Relaxed crystal structures

GdIrPt (Imma), relaxed in r2SCAN:
{"group": "Imma", "cell": {"a": 5.389, "b": 5.361, "c": 7.642}, "sites": [["Gd", "4e", 0, 0.25, 0.6233], ["Pt", "4a", 0, 0, 0], ["Ir", "4c", 0.25, 0.25, 0.25]]}

GdLuOsPt (F-43m), relaxed in r2SCAN:
{"group": "F-43m", "cell": {"a": 6.824}, "sites": [["Gd", "4a", 0, 0, 0], ["Lu", "4b", 0.5, 0.5, 0.5], ["Pt", "4c", 0.25, 0.25, 0.25], ["Os", "4d", 0.75, 0.75, 0.75]]}
